Relaxed surfaces of YBaLa2Sr2Te6 (R-3m)

Miller indices refer to the conventional cell with roughly a = 4.6 Å, c = 69.4 Å. A slab's termination, or an adsorbate's site, needn't be the most stable one. Unless it was free, the lattice is the bulk crystal's, which may come from another functional.

A (01-18) slab (3 Ba, 6 La, 6 Sr, 18 Te and 3 Y atoms), relaxed in r2SCAN+rVV10 with the first 14 atoms held:
36
Lattice="4.6097 0 0 0 25.5169 0 0 0 26.8907" pbc="T T F"
Te 2.305 17.868 11.528
Te 0 21.507 11.735
La 0 15.524 11.916
Te 2.305 13.267 12.345
Sr 0 10.924 12.733
Te 2.305 8.624 13.141
Ba 0 6.096 13.445
Y 0 18.855 13.445
Te 2.305 3.569 13.749
Sr 0 1.269 14.158
Te 2.305 24.442 14.546
La 0 22.186 14.975
Te 0 16.203 15.156
Te 2.305 19.842 15.363
Te 0 19.457 8.064
La 2.305 17.178 8.474
Te 0 14.938 8.586
Sr 2.305 12.68 9.175
Te 0 10.376 9.379
Ba 2.305 7.891 9.748
Y 2.305 20.424 9.89
Te 0 5.326 10.005
Sr 2.305 3.028 10.554
Te 0 0.596 10.817
La 2.305 23.881 11.477
La 2.305 13.829 15.413
Te 0 11.597 16.074
Sr 2.305 9.165 16.337
Te 0 6.867 16.886
Y 2.305 17.286 17
Ba 2.305 4.302 17.143
Te 0 1.817 17.511
Sr 2.305 25.03 17.716
Te 0 22.772 18.305
La 2.305 20.532 18.416
Te 0 18.252 18.827

A (01-18) slab with BaSr2Te6Y beyond the crystal's formula (6 Ba, 10 La, 12 Sr, 36 Te and 6 Y atoms), relaxed in r2SCAN+rVV10:
70
Lattice="9.2194 0 0 0 25.5169 0 0 0 26.8907" pbc="T T F"
Te 0.023 19.539 8.31
Te 4.586 19.539 8.31
Te -0.001 14.968 8.446
Te 4.611 14.968 8.446
La 2.305 17.24 8.548
La 6.915 17.243 8.546
Sr 2.305 12.624 8.913
Sr 6.915 12.631 8.98
Te 0 10.334 9.16
Te 4.609 10.334 9.16
Ba 2.305 7.804 9.581
Ba 6.915 7.796 9.594
Te 0.016 5.286 10.033
Te 4.594 5.286 10.033
Y 6.915 20.383 10.17
Y 2.305 20.416 10.264
Sr 2.305 2.939 10.711
Sr 6.915 3.032 10.737
Te 4.67 0.668 11.085
Te 9.159 0.668 11.085
La 4.619 15.446 11.748
La 9.21 15.446 11.748
Te 2.305 17.764 11.653
Te 6.915 17.755 11.667
La 6.915 24.1 11.661
Te 4.646 21.626 11.924
Te 9.183 21.626 11.924
Te 2.305 13.192 12.109
Te 6.915 13.258 12.166
Sr 4.647 10.879 12.537
Sr 9.182 10.879 12.537
Te 2.305 8.579 12.895
Te 6.915 8.572 12.937
Ba 0 6.096 13.445
Ba 4.61 6.096 13.445
Y 0 18.855 13.445
Y 4.61 18.855 13.445
Te 2.305 3.621 13.953
Te 6.915 3.614 13.996
Sr 0.037 1.314 14.353
Sr 4.572 1.314 14.353
Te 2.305 24.452 14.725
Te 6.915 24.518 14.781
Te 0.036 16.084 14.966
Te 4.574 16.084 14.966
La 0.009 22.264 15.143
La 4.6 22.264 15.143
La 2.305 13.61 15.23
Te 6.915 19.946 15.237
Te 2.305 19.955 15.223
Te 0.06 11.525 15.805
Te 4.549 11.525 15.805
Sr 2.305 9.161 16.154
Sr 6.915 9.254 16.18
Y 6.915 17.294 16.627
Y 2.305 17.327 16.721
Te 4.625 6.907 16.858
Te 9.204 6.907 16.858
Ba 2.305 4.396 17.297
Ba 6.915 4.389 17.31
Te 0 1.859 17.73
Te 4.61 1.859 17.73
Sr 2.305 25.079 17.91
Sr 6.915 25.086 17.978
La 2.305 20.467 18.344
La 6.915 20.47 18.343
Te 0.001 22.742 18.444
Te 4.609 22.742 18.444
Te 4.633 18.171 18.58
Te 9.196 18.171 18.58

A (01-18) slab with Te2 beyond the crystal's formula (3 Ba, 6 La, 6 Sr, 20 Te and 3 Y atoms), relaxed in r2SCAN+rVV10:
38
Lattice="4.6097 0 0 0 25.5169 0 0 0 26.8907" pbc="T T F"
Te 0 19.315 8.213
Te 0 14.866 8.446
La 2.305 17.131 8.495
Te 2.305 23.142 8.523
Sr 2.305 12.603 8.97
Te 0 10.305 9.137
Ba 2.305 7.806 9.564
Y 2.305 20.605 9.869
Te 0 5.307 10.031
Sr 2.305 3.077 10.719
Te 0 0.779 11.161
La 2.305 24.039 11.363
Te 2.305 17.855 11.586
La 0 15.505 11.73
Te 0 21.595 11.918
Te 2.305 13.237 12.179
Sr 0 10.866 12.454
Te 2.305 8.569 12.908
Ba 0 6.096 13.445
Y 0 18.855 13.445
Te 2.305 3.624 13.983
Sr 0 1.327 14.437
Te 2.305 24.473 14.712
Te 0 16.115 14.973
La 0 22.205 15.16
Te 2.305 19.855 15.305
La 2.305 13.671 15.527
Te 0 11.414 15.73
Sr 2.305 9.116 16.172
Te 0 6.886 16.86
Y 2.305 17.105 17.022
Ba 2.305 4.387 17.326
Te 0 1.888 17.753
Sr 2.305 25.107 17.921
Te 2.305 14.568 18.367
La 2.305 20.579 18.396
Te 0 22.844 18.445
Te 0 18.395 18.678

A (01-18) slab with BaSr2Te10Y3 beyond the crystal's formula (6 Ba, 10 La, 12 Sr, 40 Te and 8 Y atoms), relaxed in r2SCAN+rVV10:
76
Lattice="9.2194 0 0 0 25.5169 0 0 0 30.3123" pbc="T T F"
Y 9.201 0.017 9.247
Te 4.701 22.699 9.903
Te 9.209 22.739 9.954
Te 2.534 0.909 10.147
Te 6.72 1.033 10.172
La 6.856 20.446 10.176
Te 4.624 18.245 10.296
Te 9.181 18.283 10.308
Sr 2.289 16.01 10.624
Sr 6.916 15.952 10.668
Te 4.592 13.643 10.85
Te 0.009 13.641 10.86
Ba 2.303 11.136 11.287
Ba 6.912 11.144 11.281
Y 2.495 23.684 11.641
Te 4.611 8.615 11.739
Te 9.216 8.613 11.74
Y 6.821 23.846 11.751
Sr 6.912 6.367 12.447
Sr 2.308 6.374 12.453
Te 0.006 4.04 12.827
Te 4.608 4.041 12.858
La 2.305 1.789 13.179
La 6.92 1.788 13.221
Te 2.303 21.121 13.334
Te 6.917 21.132 13.293
La 0.016 18.815 13.487
La 4.585 18.805 13.463
Te 0.027 24.901 13.576
Te 4.589 24.94 13.631
Te 2.302 16.53 13.862
Te 6.913 16.55 13.91
Sr 4.61 14.189 14.167
Sr 9.215 14.192 14.181
Te 2.303 11.902 14.63
Te 6.914 11.9 14.623
Ba 0 9.427 15.156
Ba 4.61 9.427 15.156
Y 0 22.186 15.156
Y 4.61 22.186 15.156
Te 2.305 6.955 15.689
Te 6.916 6.953 15.682
Sr 0.004 4.663 16.131
Sr 4.609 4.666 16.146
Te 2.306 2.305 16.403
Te 6.918 2.325 16.45
Te 4.631 19.432 16.681
Te 9.192 19.471 16.736
La 4.634 0.05 16.849
La 9.203 0.04 16.826
Te 2.302 23.24 17.02
Te 6.917 23.251 16.978
La 2.299 17.067 17.091
La 6.914 17.066 17.134
Te 4.612 14.814 17.454
Te 9.213 14.815 17.485
Sr 2.307 12.488 17.865
Sr 6.911 12.481 17.859
Te 0.003 10.242 18.573
Te 4.608 10.24 18.574
Y 2.399 20.526 18.562
Y 6.725 20.688 18.671
Ba 2.308 7.711 19.031
Ba 6.916 7.719 19.025
Te 4.628 5.212 19.463
Te 9.21 5.214 19.452
Sr 2.303 2.903 19.645
Sr 6.93 2.845 19.688
Te 0.039 0.572 20.004
Te 4.595 0.61 20.017
Te 2.5 17.822 20.14
La 2.363 23.926 20.136
Te 6.686 17.946 20.166
Te 0.011 21.633 20.359
Te 4.518 21.673 20.41
Y 0.018 18.838 21.065

A (01-18) slab with La6Te12Y2 beyond the crystal's formula (4 Ba, 14 La, 8 Sr, 36 Te and 6 Y atoms), relaxed in r2SCAN+rVV10:
68
Lattice="4.6097 0 0 0 51.0339 0 0 0 30.5188" pbc="T T F"
Te 0 19.624 8.09
La 2.305 17.258 8.296
Te 0 15.153 8.419
Y 2.305 20.41 9.984
Te 0 25.962 10.941
Te 0 0.218 11.202
Te 2.305 17.756 11.468
La 2.305 24.013 11.519
La 0 15.385 11.569
Te 0 21.575 11.792
La 2.305 49.286 11.803
Te 2.305 13.143 11.931
Te 2.305 43.274 12.017
Te 2.305 38.798 12.228
La 0 41.06 12.292
Te 0 47.027 12.267
Sr 0 10.815 12.422
Sr 0 36.464 12.717
Te 2.305 8.618 12.843
Te 2.305 34.242 12.998
Ba 0 6.108 13.318
Y 0 18.864 13.268
Ba 0 31.716 13.364
Te 2.305 29.256 13.796
Y 0 44.373 13.788
Te 2.305 3.673 13.874
Sr 0 26.995 14.087
Sr 0 1.427 14.265
Te 2.305 24.513 14.625
Te 0 16.139 14.802
Te 2.305 50.001 14.915
La 0 22.221 15.001
La 2.305 13.822 15.126
Te 2.305 19.882 15.128
Te 0 41.679 15.391
La 0 47.739 15.393
La 2.305 39.341 15.518
Te 0 11.56 15.604
Te 2.305 45.423 15.717
Te 0 37.049 15.894
Sr 2.305 9.101 16.254
Sr 2.305 34.567 16.432
Te 0 6.854 16.645
Y 2.305 17.188 16.731
Te 0 32.305 16.723
Ba 2.305 4.42 17.201
Ba 2.305 29.846 17.155
Y 2.305 42.697 17.25
Te 0 27.319 17.521
Te 0 1.909 17.676
Sr 2.305 25.097 17.802
Sr 2.305 50.747 18.096
La 2.305 20.501 18.227
Te 2.305 14.534 18.252
Te 0 22.764 18.291
Te 0 18.287 18.501
Te 0 48.419 18.588
La 0 12.276 18.716
Te 2.305 39.986 18.727
La 2.305 46.177 18.95
La 0 37.548 19
Te 0 43.806 19.051
Te 2.305 10.309 19.317
Te 2.305 35.599 19.577
Y 0 41.151 20.535
Te 2.305 46.409 22.1
La 0 44.303 22.223
Te 2.305 41.937 22.428

A (01-18) slab with BaSr2Te6Y beyond the crystal's formula (6 Ba, 10 La, 12 Sr, 36 Te and 6 Y atoms), relaxed in r2SCAN+rVV10:
70
Lattice="9.2194 0 0 0 25.5169 0 0 0 26.8907" pbc="T T F"
Te 4.715 19.649 8.244
Te 9.114 19.649 8.244
La 6.915 17.265 8.425
Te 4.658 15.032 8.596
Te 9.171 15.032 8.596
Sr 6.915 12.692 8.945
Sr 2.305 12.77 8.888
Te 0.017 10.366 9.182
Te 4.593 10.366 9.182
Ba 2.305 7.853 9.597
Ba 6.915 7.864 9.595
Te 4.611 5.297 10.03
Te 9.218 5.297 10.03
Y 2.305 20.219 9.985
Y 6.915 20.467 10.127
Sr 2.305 3.036 10.713
Sr 6.915 3.036 10.71
Te 4.613 0.636 11.022
Te 9.216 0.636 11.022
Te 2.305 17.753 11.642
Te 6.915 17.79 11.605
La 2.305 23.935 11.612
La 6.915 23.939 11.687
La 0.004 15.457 11.805
La 4.606 15.457 11.805
Te 0.044 21.592 11.889
Te 4.566 21.592 11.889
Te 2.305 13.195 12.116
Te 6.915 13.198 12.185
Sr 0.003 10.881 12.512
Sr 4.607 10.881 12.512
Te 2.305 8.588 12.956
Te 6.915 8.589 12.952
Ba 0 6.096 13.445
Ba 4.61 6.096 13.445
Y 0 18.855 13.445
Y 4.61 18.855 13.445
Te 2.305 3.604 13.938
Te 6.915 3.605 13.935
Sr 4.612 1.312 14.379
Sr 9.217 1.312 14.379
Te 2.305 24.512 14.706
Te 6.915 24.515 14.775
Te 4.653 16.118 15.002
Te 9.176 16.118 15.002
La 4.614 22.253 15.086
La 9.215 22.253 15.086
La 2.305 13.77 15.203
Te 6.915 19.957 15.249
La 6.915 13.775 15.279
Te 2.305 19.919 15.285
Te 0.004 11.557 15.869
Te 4.606 11.557 15.869
Sr 2.305 9.157 16.181
Sr 6.915 9.156 16.177
Y 2.305 17.243 16.764
Te 0.002 6.896 16.861
Te 4.608 6.896 16.861
Y 6.915 17.491 16.906
Ba 2.305 4.329 17.296
Ba 6.915 4.34 17.294
Te 4.627 1.827 17.709
Te 9.202 1.827 17.709
Sr 2.305 25.018 17.946
Sr 6.915 24.94 18.003
Te 0.048 22.678 18.295
Te 4.561 22.678 18.295
La 2.305 20.445 18.465
Te 0.106 18.061 18.647
Te 4.504 18.061 18.647

A (01-18) slab with BaSr2Te8Y beyond the crystal's formula (6 Ba, 10 La, 12 Sr, 38 Te and 6 Y atoms), relaxed in r2SCAN+rVV10:
72
Lattice="9.2194 0 0 0 25.5169 0 0 0 26.8907" pbc="T T F"
Te 4.771 19.479 8.202
Te 9.058 19.479 8.202
La 6.915 17.169 8.386
Te 2.305 23.084 8.537
Te 4.644 14.943 8.589
Te 9.185 14.943 8.589
Sr 2.305 12.695 8.878
Sr 6.915 12.636 8.956
Te 0.013 10.324 9.157
Te 4.597 10.324 9.157
Ba 2.305 7.815 9.565
Ba 6.915 7.824 9.578
Y 2.305 20.39 9.647
Te 0.003 5.292 10.033
Te 4.607 5.292 10.033
Y 6.915 20.417 10.085
Sr 2.305 3.035 10.709
Sr 6.915 3.067 10.742
Te 4.649 0.705 11.123
Te 9.18 0.705 11.123
La 2.305 23.989 11.371
Te 6.915 17.779 11.593
Te 2.305 17.856 11.613
La 0.051 15.5 11.749
La 4.559 15.5 11.749
La 6.915 23.964 11.652
Te 4.623 21.601 11.903
Te 9.206 21.601 11.903
Te 2.305 13.201 12.128
Te 6.915 13.26 12.213
Sr 4.619 10.868 12.465
Sr 9.21 10.868 12.465
Te 2.305 8.575 12.911
Te 6.915 8.579 12.935
Ba 0 6.096 13.445
Ba 4.61 6.096 13.445
Y 0 18.855 13.445
Y 4.61 18.855 13.445
Te 2.305 3.614 13.956
Te 6.915 3.618 13.98
Sr 0.01 1.325 14.426
Sr 4.6 1.325 14.426
Te 2.305 24.45 14.678
Te 6.915 24.509 14.762
Te 0.013 16.109 14.988
Te 4.596 16.109 14.988
La 4.661 22.21 15.142
La 9.168 22.21 15.142
La 2.305 13.746 15.239
Te 2.305 19.931 15.298
Te 6.915 19.854 15.278
La 6.915 13.721 15.52
Te 0.039 11.488 15.767
Te 4.571 11.488 15.767
Sr 2.305 9.126 16.149
Sr 6.915 9.158 16.182
Y 2.305 17.293 16.805
Te 4.612 6.901 16.858
Te 9.217 6.901 16.858
Y 6.915 17.32 17.244
Ba 2.305 4.369 17.313
Ba 6.915 4.378 17.326
Te 4.623 1.869 17.734
Te 9.206 1.869 17.734
Sr 2.305 25.074 17.934
Sr 6.915 25.015 18.013
Te 0.035 22.767 18.301
Te 4.575 22.767 18.301
Te 6.915 14.626 18.354
La 2.305 20.541 18.505
Te 0.161 18.231 18.689
Te 4.448 18.231 18.689

A (01-18) slab with BaSr2Te8Y beyond the crystal's formula (6 Ba, 10 La, 12 Sr, 38 Te and 6 Y atoms), relaxed in r2SCAN+rVV10:
72
Lattice="9.2194 0 0 0 25.5169 0 0 0 26.8907" pbc="T T F"
Te 0.048 19.401 8.274
Te 4.561 19.401 8.274
Te 4.624 14.929 8.514
Te 9.205 14.929 8.514
La 2.305 17.173 8.549
La 6.915 17.212 8.477
Te 6.915 23.098 8.452
Sr 2.305 12.607 9.018
Sr 6.915 12.599 9.023
Te 0.005 10.352 9.197
Te 4.604 10.352 9.197
Ba 2.305 7.82 9.58
Ba 6.915 7.818 9.592
Y 6.915 20.643 9.918
Te 0.011 5.347 10.019
Te 4.599 5.347 10.019
Y 2.305 20.409 10.211
Sr 2.305 3.028 10.674
Sr 6.915 3.1 10.694
Te 4.626 0.807 11.08
Te 9.203 0.807 11.08
La 6.915 24.247 11.246
Te 6.915 17.811 11.586
Te 2.305 17.763 11.656
La 4.642 15.448 11.817
La 9.187 15.448 11.817
Te 4.627 21.577 11.898
Te 9.202 21.577 11.898
Te 2.305 13.254 12.245
Te 6.915 13.259 12.21
Sr 4.633 10.86 12.587
Sr 9.196 10.86 12.587
Te 2.305 8.566 12.901
Te 6.915 8.562 12.933
Ba 0 6.096 13.445
Ba 4.61 6.096 13.445
Y 0 18.855 13.445
Y 4.61 18.855 13.445
Te 2.305 3.631 13.958
Te 6.915 3.627 13.989
Sr 0.023 1.333 14.303
Sr 4.586 1.333 14.303
Te 6.915 24.456 14.646
Te 2.305 24.45 14.681
Te 0.018 16.133 14.993
Te 4.592 16.133 14.993
La 0.033 22.262 15.073
La 4.577 22.262 15.073
Te 6.915 19.947 15.235
Te 2.305 19.899 15.304
La 2.305 13.462 15.644
Te 0.016 11.386 15.811
Te 4.593 11.386 15.811
Sr 2.305 9.093 16.197
Sr 6.915 9.165 16.217
Y 6.915 17.301 16.68
Te 4.62 6.846 16.872
Te 9.209 6.846 16.872
Y 2.305 17.067 16.973
Ba 2.305 4.375 17.299
Ba 6.915 4.373 17.311
Te 4.615 1.841 17.694
Te 9.214 1.841 17.694
Sr 2.305 25.111 17.868
Sr 6.915 25.103 17.873
La 6.915 20.537 18.342
Te 2.305 14.612 18.439
La 2.305 20.498 18.414
Te 0.014 22.78 18.376
Te 4.595 22.78 18.376
Te 4.658 18.309 18.617
Te 9.171 18.309 18.617

A (01-18) slab with La8Te14Y2 beyond the crystal's formula (4 Ba, 16 La, 8 Sr, 38 Te and 6 Y atoms), relaxed in r2SCAN+rVV10:
72
Lattice="4.6097 0 0 0 51.0339 0 0 0 30.8819" pbc="T T F"
Te 0 48.268 8.15
La 0 3.016 8.279
Te 2.305 0.943 8.355
La 2.305 45.977 8.356
Te 0 43.858 8.536
Y 2.305 49.306 9.94
Te 0 3.944 11.132
Te 0 29.024 11.422
Te 2.305 46.59 11.51
La 2.305 1.668 11.589
La 0 44.19 11.675
Te 0 50.377 11.838
La 2.305 27.065 12.048
Te 2.305 41.96 12.049
Te 2.305 21.063 12.321
Te 2.305 16.604 12.536
Te 0 24.808 12.522
La 0 18.86 12.611
Sr 0 39.639 12.56
Sr 0 14.29 12.982
Te 2.305 37.445 13.001
Te 2.305 12.032 13.139
Y 0 47.681 13.336
Ba 0 34.94 13.494
Ba 0 9.529 13.565
Te 2.305 7.055 13.952
Y 0 22.182 14.076
Te 2.305 32.508 14.067
Sr 0 4.794 14.35
Sr 0 30.264 14.474
Te 2.305 2.369 14.723
Te 0 44.985 14.886
La 0 0.067 15.023
Te 2.305 27.809 15.148
La 2.305 42.67 15.237
Te 2.305 48.738 15.175
La 0 25.554 15.645
Te 0 19.485 15.707
Te 0 40.414 15.734
La 2.305 17.122 15.858
Te 2.305 23.239 15.996
Te 0 14.82 16.159
Sr 2.305 37.959 16.408
Sr 2.305 12.395 16.532
Te 0 35.715 16.815
Y 2.305 46.041 16.806
Te 0 10.135 16.93
Ba 2.305 7.66 17.317
Ba 2.305 33.284 17.388
Y 2.305 20.542 17.546
Te 0 5.157 17.743
Sr 2.305 2.899 17.9
Te 0 30.778 17.881
Te 0 0.585 18.346
Sr 2.305 28.584 18.321
La 2.305 49.363 18.271
Te 2.305 43.415 18.36
Te 0 47.16 18.561
Te 0 26.264 18.833
La 0 41.159 18.834
Te 2.305 17.847 19.043
La 2.305 24.033 19.207
La 0 15.522 19.293
Te 0 21.633 19.372
Te 2.305 39.199 19.46
Te 2.305 13.246 19.75
Y 0 18.917 20.942
Te 2.305 24.366 22.346
Te 0 16.247 22.527
La 0 22.246 22.525
La 2.305 14.174 22.603
Te 2.305 19.955 22.732

A (01-18) slab with Te2 beyond the crystal's formula (6 Ba, 12 La, 12 Sr, 38 Te and 6 Y atoms), relaxed in r2SCAN+rVV10:
74
Lattice="9.2194 0 0 0 25.5169 0 0 0 32.5139" pbc="T T F"
Te 0 9.845 8.655
La 0 11.936 10.738
Te 2.286 14.442 10.963
Te 6.933 14.442 10.963
Sr 0 7.751 11.246
La 4.61 12.211 11.317
Te 2.432 9.989 11.655
Te 6.787 9.989 11.655
Sr 4.61 7.588 11.81
Te 2.27 5.357 11.98
Te 6.949 5.357 11.98
Ba 0 2.837 12.395
Ba 4.61 2.86 12.392
Te 2.308 0.293 12.845
Te 6.912 0.293 12.845
Y 0 15.3 12.833
Y 4.61 15.406 12.825
Sr 0 23.552 13.533
Sr 4.61 23.555 13.523
Te 2.316 21.147 13.826
Te 6.904 21.147 13.826
Te 0 12.749 14.388
La 0 18.93 14.4
Te 4.61 12.799 14.452
La 4.61 18.919 14.488
Te 2.286 16.553 14.568
Te 6.933 16.553 14.568
La 2.318 10.442 14.806
La 6.902 10.442 14.806
Te 0 8.205 14.892
Te 4.61 8.177 15.034
Sr 2.28 5.891 15.314
Sr 6.939 5.891 15.314
Te 0 3.583 15.762
Te 4.61 3.601 15.753
Ba 2.305 1.1 16.257
Ba 6.915 1.1 16.257
Y 2.305 13.858 16.257
Y 6.915 13.858 16.257
Te 0 24.116 16.761
Te 4.61 24.134 16.752
Sr 2.33 21.826 17.2
Sr 6.89 21.826 17.2
Te 0 19.54 17.48
Te 4.61 19.512 17.622
La 2.292 17.275 17.708
La 6.927 17.275 17.708
Te 2.323 11.164 17.945
Te 6.896 11.164 17.945
La 0 8.798 18.026
La 4.61 8.787 18.114
Te 0 14.918 18.062
Te 4.61 14.968 18.126
Te 2.294 6.57 18.688
Te 6.925 6.57 18.688
Sr 0 4.162 18.991
Sr 4.61 4.165 18.98
Te 2.302 1.908 19.668
Te 6.917 1.908 19.668
Y 0 12.311 19.689
Y 4.61 12.417 19.681
Ba 0 24.857 20.122
Ba 4.61 24.88 20.119
Te 2.34 22.36 20.533
Te 6.88 22.36 20.533
Sr 0 20.129 20.704
Te 2.177 17.728 20.859
Te 7.042 17.728 20.859
La 0 15.506 21.197
Sr 4.61 19.966 21.267
Te 2.324 13.275 21.55
Te 6.896 13.275 21.55
La 4.61 15.781 21.776
Te 4.61 17.872 23.859

A (01-18) slab with Ba2La8Sr4Te20 beyond the crystal's formula (6 Ba, 16 La, 12 Sr, 44 Te and 4 Y atoms), relaxed in r2SCAN+rVV10:
82
Lattice="9.2194 0 0 0 25.5169 0 0 0 28.1108" pbc="T T F"
Te 0 0.333 8.021
Te 4.61 0.262 8.056
La 2.262 23.815 8.622
La 6.957 23.815 8.622
Te 2.417 17.74 8.68
Te 6.802 17.74 8.68
La 4.61 15.539 8.996
Te 0 21.582 9.04
Te 2.235 13.346 9.094
Te 6.984 13.346 9.094
La 0 15.842 9.124
Te 4.61 21.586 9.095
Sr 0 10.976 9.515
Sr 4.61 11.026 9.568
Te 2.321 8.726 9.749
Te 6.899 8.726 9.749
Ba 0 6.191 10.215
Ba 4.61 6.181 10.206
Y 4.61 18.881 10.492
Te 2.307 3.744 10.682
Te 6.912 3.744 10.682
Sr 4.61 1.436 11.078
Sr 0 1.457 11.071
Te 2.25 24.468 11.777
Te 6.969 24.468 11.777
Te 4.61 16.168 12.145
La 0 22.036 12.063
Te 0 16.177 12.241
La 4.61 22.255 12.218
La 2.275 13.843 12.39
La 6.944 13.843 12.39
Te 2.423 19.89 12.544
Te 6.797 19.89 12.544
Te 0 11.532 12.71
Te 4.61 11.604 12.802
Sr 2.315 9.187 13.071
Sr 6.904 9.187 13.071
Te 0 6.963 13.615
Te 4.61 6.952 13.609
Ba 2.305 4.431 14.055
Ba 6.915 4.431 14.055
Y 2.305 17.189 14.055
Y 6.915 17.189 14.055
Te 0 1.91 14.501
Te 4.61 1.899 14.496
Sr 2.294 25.192 15.04
Sr 6.925 25.192 15.04
Te 0 22.775 15.308
Te 4.61 22.847 15.401
Te 2.187 14.489 15.567
Te 7.032 14.489 15.567
La 2.334 20.536 15.721
La 6.885 20.536 15.721
La 0 12.123 15.893
Te 4.61 18.202 15.87
La 4.61 12.343 16.048
Te 0 18.211 15.966
Te 2.36 9.911 16.333
Te 6.86 9.911 16.333
Sr 0 7.426 17.033
Sr 4.61 7.405 17.04
Te 2.303 5.118 17.429
Te 6.917 5.118 17.429
Y 0 15.498 17.619
Ba 0 2.681 17.905
Ba 4.61 2.671 17.896
Te 2.289 0.136 18.361
Te 6.93 0.136 18.361
Sr 0 23.353 18.543
Sr 4.61 23.403 18.596
Te 0 12.793 19.016
La 4.61 18.537 18.986
Te 2.375 21.033 19.017
Te 6.845 21.033 19.017
Te 4.61 12.797 19.071
La 0 18.84 19.115
Te 2.193 16.639 19.431
Te 7.027 16.639 19.431
La 2.348 10.563 19.489
La 6.872 10.563 19.489
Te 4.61 8.529 20.09
Te 0 8.6 20.055

A (01-18) slab with La4Te8Y2 beyond the crystal's formula (2 Ba, 8 La, 4 Sr, 20 Te and 4 Y atoms), relaxed in r2SCAN+rVV10:
38
Lattice="4.6097 0 0 0 25.5169 0 0 0 30.5188" pbc="T T F"
Te 0 19.617 8.287
La 2.305 17.265 8.545
Te 0 15.16 8.701
Y 2.305 20.424 10.167
Te 0 0.418 11.063
Te 2.305 17.797 11.724
La 2.305 23.996 11.659
La 0 15.426 11.851
Te 0 21.559 11.986
Te 2.305 13.202 12.145
Sr 0 10.873 12.551
Te 2.305 8.663 12.9
Ba 0 6.142 13.323
Y 0 18.882 13.546
Te 2.305 3.707 13.854
Sr 0 1.462 14.202
Te 2.305 24.503 14.781
Te 0 16.151 15.08
La 0 22.228 15.174
La 2.305 13.817 15.344
Te 2.305 19.893 15.439
Te 0 11.541 15.738
Sr 2.305 9.065 16.317
Te 0 6.82 16.665
Y 2.305 17.162 16.973
Ba 2.305 4.385 17.196
Te 0 1.865 17.618
Sr 2.305 25.171 17.967
Te 0 22.842 18.373
Te 2.305 14.485 18.533
La 2.305 20.619 18.668
Te 0 18.248 18.795
La 0 12.049 18.86
Te 2.305 10.109 19.455
Y 0 15.62 20.352
Te 2.305 20.884 21.818
La 0 18.78 21.974
Te 2.305 16.427 22.232
